Relaxed structures: Fd-3m LaPt2(110) on P42/mnm RuO2(100)

1 cell of LaPt2(110) on 3 of RuO2(100), with [1-10] along [01-1]; the film is strained by −0.8% and −2.3% in the plane and +2.0% along its normal. The learned potential PET-MAD placed the film on the substrate, for up to three pairs of terminations. DFT then relaxed up to 6 Å on each side of the interface, with the rest of the substrate held and the rest of the film rigid, and the same atoms of each slab alone.

The interface (10 La, 36 O, 20 Pt and 18 Ru atoms), relaxed in r2SCAN+rVV10:
84
Lattice="3.1103 4.4686 0 -6.2205 4.4686 0 0 0 40.32" pbc="T T F"
O -0.001 1.589 6.508
O -3.111 6.058 6.508
O -0.001 6.058 6.508
Ru -1.556 2.157 7.436
Ru -4.666 6.625 7.436
Ru -1.556 6.625 7.436
O -3.109 3.132 8.281
O 0.001 3.132 8.281
O -3.109 7.601 8.281
O -4.665 5.34 8.808
O -1.555 5.34 8.808
O 1.555 5.34 8.808
Ru 0 0.006 9.677
Ru -3.11 4.475 9.677
Ru 0 4.475 9.677
O -4.665 3.604 10.546
O -1.554 3.604 10.546
O 1.556 3.604 10.546
O 0.001 1.369 11.056
O -3.11 5.838 11.056
O 0.001 5.838 11.056
Ru -1.555 2.234 11.92
Ru 1.555 2.234 11.92
Ru -1.555 6.703 11.92
O -3.11 3.104 12.79
O 0 3.104 12.79
O -3.11 7.572 12.79
O -4.665 5.338 13.285
O -1.555 5.338 13.285
O 1.555 5.338 13.285
Ru -3.108 4.467 14.145
Ru -0.002 4.462 14.148
Ru 3.108 4.468 14.151
O -4.668 3.606 15.005
O -1.547 3.6 15.017
O 1.547 3.6 15.026
O -0.002 1.354 15.547
O -3.113 5.827 15.535
O -0.01 5.838 15.508
Ru 1.556 2.241 16.395
Ru -1.585 2.252 16.397
Ru -1.544 6.739 16.379
O -3.121 3.162 17.228
O -3.063 7.569 17.228
O -0.032 3.073 17.274
O -1.509 5.37 17.816
O 1.451 5.399 17.821
O -4.68 5.441 17.864
Ru 2.993 4.459 18.521
Ru -0.087 4.38 18.638
Ru -2.972 4.454 18.613
O 1.532 3.587 19.52
O -4.726 3.7 19.556
O -2.618 5.427 20.341
La -4.756 5.994 20.437
La -1.094 6.859 21.192
Pt 0.425 4.239 21.362
Pt -1.195 2.027 21.558
Pt 2.756 4.243 22.878
Pt -1.625 4.244 23.006
La 0.665 2.46 24.046
Pt -4.101 4.202 24.128
La 0.516 5.943 24.211
Pt -2.588 6.479 24.222
Pt 2.926 4.243 25.66
Pt -1.874 4.304 25.707
Pt -1.022 2.041 26.999
Pt 0.527 4.276 27.003
La -4.152 5.955 27.005
La -1.005 7.063 27.003
Pt -1.804 4.27 28.413
Pt 2.858 4.278 28.408
Pt -4.138 4.271 29.765
Pt -2.586 6.51 29.761
La 0.612 2.545 29.894
La 0.438 6.006 29.898
Pt 2.889 4.25 31.138
Pt -1.841 4.3 31.139
Pt -1.028 2.044 32.467
Pt 0.526 4.277 32.487
La -4.354 6.105 33.384
La -0.812 6.924 33.384
Pt -1.961 4.398 33.771
Pt -3.21 8.636 33.768

The strained slab of Fd-3m LaPt2(110) alone (10 La and 20 Pt atoms), relaxed in r2SCAN+rVV10:
30
Lattice="3.1103 4.4686 0 -6.2205 4.4686 0 0 0 25.6" pbc="T T F"
La -4.342 6.11 6.609
La -0.843 6.966 6.617
Pt -1.037 2.066 7.125
Pt 0.522 4.296 7.104
Pt -2.037 4.464 7.821
Pt -3.141 8.61 7.832
Pt -4.139 4.296 9.476
Pt -2.586 6.532 9.461
La 0.589 2.59 9.608
La 0.463 6.003 9.608
Pt -1.826 4.313 10.926
Pt 2.877 4.283 10.925
Pt -1.024 2.065 12.306
Pt 0.525 4.3 12.31
La -4.154 5.979 12.312
La -1.007 7.087 12.31
Pt -1.806 4.294 13.72
Pt 2.856 4.301 13.715
Pt -4.14 4.295 15.072
Pt -2.588 6.534 15.068
La 0.61 2.569 15.201
La 0.436 6.03 15.205
Pt -1.843 4.324 16.447
Pt 2.887 4.274 16.445
Pt -1.03 2.068 17.774
Pt 0.524 4.301 17.794
La -4.355 6.129 18.691
La -0.814 6.948 18.691
Pt -1.963 4.422 19.078
Pt -3.212 8.659 19.075

The interface (10 La, 36 O, 20 Pt and 18 Ru atoms), relaxed in r2SCAN+rVV10:
84
Lattice="3.1103 4.4686 0 -6.2205 4.4686 0 0 0 40.96" pbc="T T F"
O -0.001 1.589 6.512
O -3.111 6.058 6.512
O -0.001 6.058 6.512
Ru -1.556 2.157 7.44
Ru -4.666 6.625 7.44
Ru -1.556 6.625 7.44
O -3.109 3.132 8.285
O 0.001 3.132 8.285
O -3.109 7.601 8.285
O -4.665 5.34 8.812
O -1.555 5.34 8.812
O 1.555 5.34 8.812
Ru 0 0.006 9.681
Ru -3.11 4.475 9.681
Ru 0 4.475 9.681
O -4.665 3.604 10.549
O -1.554 3.604 10.549
O 1.556 3.604 10.549
O 0.001 1.369 11.06
O -3.11 5.838 11.06
O 0.001 5.838 11.06
Ru -1.555 2.234 11.924
Ru 1.555 2.234 11.924
Ru -1.555 6.703 11.924
O -3.11 3.104 12.793
O 0 3.104 12.793
O -3.11 7.572 12.793
O -4.665 5.338 13.289
O -1.555 5.338 13.289
O 1.555 5.338 13.289
Ru 0 0 14.149
Ru -3.112 4.466 14.153
Ru -0.003 4.468 14.153
O -4.673 3.605 15.019
O -1.555 3.601 15.027
O 1.557 3.612 15.022
O 0.004 1.367 15.528
O -3.118 5.839 15.525
O 0.002 5.832 15.531
Ru -1.55 2.242 16.407
Ru 1.551 2.264 16.396
Ru -1.561 6.72 16.388
O -3.12 3.101 17.223
O 0.016 3.122 17.262
O -3.126 7.549 17.279
O -4.659 5.368 17.781
O -1.532 5.366 17.788
O 1.593 5.393 17.837
Ru -3.075 4.465 18.521
Ru -6.171 4.465 18.625
Ru 0.033 4.467 18.598
O -1.57 3.528 19.416
O -4.631 3.551 19.565
O 1.565 3.73 19.832
La -0.275 2.476 20.735
Pt -3.664 4.776 21.01
La -2.99 7.583 21.379
Pt -1.313 4.917 22.276
Pt -2.852 2.572 22.371
Pt 1.091 4.713 23.44
Pt -3.645 4.886 23.623
La -1.124 3.032 24.65
La -1.357 6.55 24.821
Pt -5.95 4.814 24.919
Pt -4.393 7.063 24.947
Pt -3.632 4.838 26.347
Pt 1.034 4.852 26.276
La 0.234 2.055 27.676
Pt -2.86 2.609 27.672
Pt -1.298 4.843 27.676
La -2.84 7.632 27.678
Pt -3.63 4.841 29.082
Pt 1.032 4.848 29.087
Pt 0.248 0.392 30.513
La -1.158 3.096 30.511
La -1.319 6.532 30.454
Pt -4.389 7.088 30.507
Pt -3.61 4.834 31.787
Pt 1.352 4.607 32.323
Pt -2.801 2.542 33.008
Pt -1.223 4.805 33.049
La -2.635 7.492 33.636
La 0.058 2.179 33.715
Pt -3.843 5.012 34.4

The strained slab of Fd-3m LaPt2(110) alone (10 La and 20 Pt atoms), relaxed in r2SCAN+rVV10:
30
Lattice="3.1103 4.4686 0 -6.2205 4.4686 0 0 0 26.88" pbc="T T F"
Pt -3.866 5.071 6.745
La 0.089 2.198 7.465
La -2.637 7.537 7.644
Pt -1.219 4.856 8.041
Pt -2.776 2.599 8.082
Pt 1.322 4.671 8.844
Pt -3.554 4.853 9.378
Pt 0.28 0.417 10.59
La -1.156 3.148 10.624
Pt -4.353 7.122 10.601
La -1.279 6.566 10.675
Pt 1.033 4.905 11.97
Pt -3.659 4.917 12.09
La 0.247 2.1 13.42
Pt -2.847 2.653 13.416
Pt -1.285 4.888 13.42
La -2.827 7.677 13.422
Pt -3.617 4.885 14.826
Pt 1.045 4.893 14.831
La -1.306 6.577 16.198
Pt 0.261 0.437 16.256
Pt 1.845 2.664 16.251
La -1.145 3.14 16.255
Pt -3.597 4.878 17.531
Pt 1.365 4.652 18.067
Pt -2.788 2.587 18.752
Pt -1.21 4.85 18.793
La -2.622 7.537 19.38
La 0.071 2.224 19.459
Pt -3.83 5.057 20.143

The interface (10 La, 36 O, 20 Pt and 18 Ru atoms), relaxed in r2SCAN+rVV10:
84
Lattice="3.1103 4.4686 0 -6.2205 4.4686 0 0 0 40.32" pbc="T T F"
O -0.001 1.589 6.712
O -3.111 6.058 6.712
O -0.001 6.058 6.712
Ru -1.556 2.157 7.64
Ru -4.666 6.625 7.64
Ru -1.556 6.625 7.64
O -3.109 3.132 8.485
O 0.001 3.132 8.485
O -3.109 7.601 8.485
O -4.665 5.34 9.012
O -1.555 5.34 9.012
O 1.555 5.34 9.012
Ru 0 0.006 9.881
Ru -3.11 4.475 9.881
Ru 0 4.475 9.881
O -4.665 3.604 10.749
O -1.554 3.604 10.749
O 1.556 3.604 10.749
O 0.001 1.369 11.26
O -3.11 5.838 11.26
O 0.001 5.838 11.26
Ru -1.555 2.234 12.124
Ru 1.555 2.234 12.124
Ru -1.555 6.703 12.124
O -3.11 3.104 12.993
O 0 3.104 12.993
O -3.11 7.572 12.993
O -4.665 5.338 13.489
O -1.555 5.338 13.489
O 1.555 5.338 13.489
Ru -3.11 4.468 14.351
Ru 0.001 4.474 14.352
Ru 3.109 4.468 14.353
O -4.671 3.606 15.225
O -1.552 3.622 15.226
O 1.56 3.611 15.23
O -0.007 1.383 15.708
O -3.103 5.833 15.725
O 0.004 5.848 15.716
Ru 1.542 2.239 16.591
Ru -1.552 2.269 16.598
Ru -1.541 6.714 16.598
O -3.112 3.118 17.457
O 0.021 3.107 17.474
O -3.115 7.495 17.474
O -4.668 5.334 17.921
O 1.574 5.36 17.938
O -1.522 5.386 18.046
Ru -3.114 8.916 18.71
Ru -3.104 4.477 18.799
Ru 0.025 4.508 18.837
O -1.579 3.669 19.772
O -4.723 3.779 19.788
O 1.667 3.388 19.923
Pt 0.574 6.102 20.878
Pt -3.867 5.942 20.953
La -0.153 3.313 21.5
La -3.025 8.622 21.662
Pt -3.16 3.804 22.426
Pt -1.556 5.984 22.426
Pt 0.822 6.014 23.639
Pt -3.893 6.099 23.677
La -1.44 4.29 24.906
La -1.607 7.783 24.947
Pt 0.014 1.568 25.02
Pt 1.573 3.81 25.042
Pt -3.878 6.043 26.397
Pt 0.791 6.036 26.402
La -0.002 3.251 27.806
Pt -3.092 3.806 27.8
Pt -1.544 6.041 27.804
La -3.076 8.828 27.804
Pt 0.809 6.027 29.199
Pt -3.893 6.051 29.202
La -1.465 4.33 30.538
La -1.617 7.754 30.538
Pt 0.014 1.568 30.653
Pt 1.565 3.807 30.663
Pt 1.036 5.869 32.355
Pt -4.138 6.234 32.381
Pt -3.108 3.811 33.007
Pt -1.546 6.038 33.03
La -0.188 3.387 33.597
La -2.93 8.728 33.577

The strained slab of Fd-3m LaPt2(110) alone (10 La and 20 Pt atoms), relaxed in r2SCAN+rVV10:
30
Lattice="3.1103 4.4686 0 -6.2205 4.4686 0 0 0 26.88" pbc="T T F"
La -2.617 8.534 6.857
Pt -3.827 6.046 7.332
Pt 1.264 5.731 7.526
La 0.184 3.164 8.425
Pt -2.984 3.795 8.646
Pt -1.425 6.042 8.618
Pt -3.796 6.076 10.018
Pt 0.814 6.086 10.097
La -1.671 7.891 11.063
Pt 0.041 1.644 11.422
Pt 1.578 3.864 11.437
La -1.497 4.416 11.363
Pt -3.843 6.103 12.775
Pt 0.826 6.096 12.78
La 0.033 3.312 14.184
Pt -3.057 3.867 14.178
La -6.151 4.42 14.182
Pt -1.509 6.101 14.182
Pt -3.859 6.111 15.581
Pt 0.844 6.087 15.578
La -1.43 4.39 16.916
La -1.582 7.814 16.916
Pt 0.049 1.629 17.032
Pt 1.6 3.867 17.042
Pt 1.071 5.929 18.734
Pt -4.104 6.295 18.759
Pt -3.074 3.871 19.385
Pt -1.511 6.099 19.409
La -0.154 3.447 19.976
La -6.005 4.32 19.955
